Relaxed structures: P6/mmm MgB2(10-11) on Fm-3m TiC(100)

2 cells of MgB2(10-11) on 3 of TiC(100), with [1-210] along [011]; the film is strained by +4.6% and −0.3% in the plane and −1.4% along its normal. The learned potential PET-MAD placed the film on the substrate, for up to three pairs of terminations. DFT then relaxed up to 6 Å on each side of the interface, with the rest of the substrate held and the rest of the film rigid, and the same atoms of each slab alone.

The interface (24 B, 18 C, 12 Mg and 18 Ti atoms), relaxed in r2SCAN+rVV10:
72
Lattice="3.0589 0 0 0 9.1767 0 0 0 38.4" pbc="T T F"
C 3.058 0 7.473
C 3.058 3.059 7.473
C 3.058 6.118 7.473
Ti 1.528 1.53 7.573
Ti 1.528 4.589 7.573
Ti 1.528 7.648 7.573
C 1.528 1.529 9.646
C 1.528 4.588 9.646
C 1.528 7.647 9.646
Ti 3.058 0.002 9.662
Ti 3.058 3.061 9.662
Ti 3.058 6.12 9.662
C 3.059 -0.001 11.799
Ti 1.528 1.532 11.807
C 3.059 3.058 11.799
Ti 1.528 4.591 11.807
C 3.059 6.117 11.799
Ti 1.528 7.65 11.807
Ti 0.002 6.113 13.944
Ti 3.051 0.003 13.951
C 1.526 1.523 13.965
Ti 0 3.056 13.956
C 1.537 4.594 13.96
C 1.524 7.647 13.99
Ti 1.51 1.511 16.092
C 0.009 3.05 16.101
Ti 1.562 4.582 16.089
Ti 1.512 7.668 16.08
C 0.012 6.138 16.155
C 3.031 9.158 16.16
Ti 0.03 3.047 18.141
C 1.627 4.559 18.222
Ti 0.082 6.051 18.183
Ti 2.927 0.047 18.279
C 1.488 1.568 18.293
C 1.421 7.633 18.67
B 1.936 4.49 19.773
B 1.205 8.532 20.037
Mg 1.137 1.744 20.47
B 0.478 4.696 20.636
Mg 2.196 6.615 20.699
B 2.68 9.048 20.777
B 2.559 1.03 22.159
B 0.671 5.571 22.225
Mg 2.358 3.602 22.549
Mg 0.891 8.214 22.623
B 0.98 1.608 22.869
B 2.231 6.13 22.951
B 0.878 2.7 24.273
B 2.354 7.277 24.297
Mg 2.412 0.706 24.652
Mg 0.798 5.247 24.662
B 2.371 3.261 25.002
B 0.841 7.85 25.002
B 2.371 4.379 26.392
B 0.842 8.967 26.392
Mg 0.841 2.355 26.716
Mg 2.37 6.943 26.716
B 2.37 0.357 27.076
B 0.841 4.945 27.076
B 2.369 1.476 28.485
B 0.84 6.064 28.485
Mg 2.369 4.034 28.727
Mg 0.839 8.623 28.727
B 0.84 1.96 29.158
B 2.37 6.548 29.158
B 0.842 3.102 30.704
B 2.371 7.691 30.704
Mg 2.367 1.055 30.91
Mg 0.838 5.644 30.91
B 2.372 3.545 31.043
B 0.843 8.133 31.043

The strained slab of P6/mmm MgB2(10-11) alone (24 B and 12 Mg atoms), relaxed in r2SCAN+rVV10:
36
Lattice="3.0589 0 0 0 9.1767 0 0 0 24" pbc="T T F"
B 2.363 4.1 6.594
B 0.834 8.689 6.594
Mg 0.834 1.992 6.768
Mg 2.363 6.58 6.769
B 0.833 4.536 6.926
B 2.363 9.124 6.926
B 2.363 1.094 8.536
B 0.834 5.682 8.536
Mg 2.363 3.586 8.944
Mg 0.834 8.174 8.944
B 0.834 1.555 9.181
B 2.363 6.143 9.181
B 0.834 2.703 10.627
B 2.363 7.291 10.627
Mg 2.363 0.679 10.973
Mg 0.834 5.267 10.973
B 2.363 3.25 11.308
B 0.834 7.839 11.308
B 2.364 4.368 12.698
B 0.834 8.956 12.698
Mg 0.833 2.344 13.022
Mg 2.362 6.932 13.022
B 2.363 0.346 13.383
B 0.833 4.934 13.383
B 2.362 1.464 14.791
B 0.832 6.053 14.791
Mg 2.361 4.023 15.033
Mg 0.832 8.612 15.033
B 0.833 1.949 15.464
B 2.362 6.537 15.464
B 0.834 3.091 17.011
B 2.364 7.679 17.011
Mg 2.359 1.044 17.216
Mg 0.83 5.633 17.216
B 2.365 3.534 17.349
B 0.835 8.122 17.349
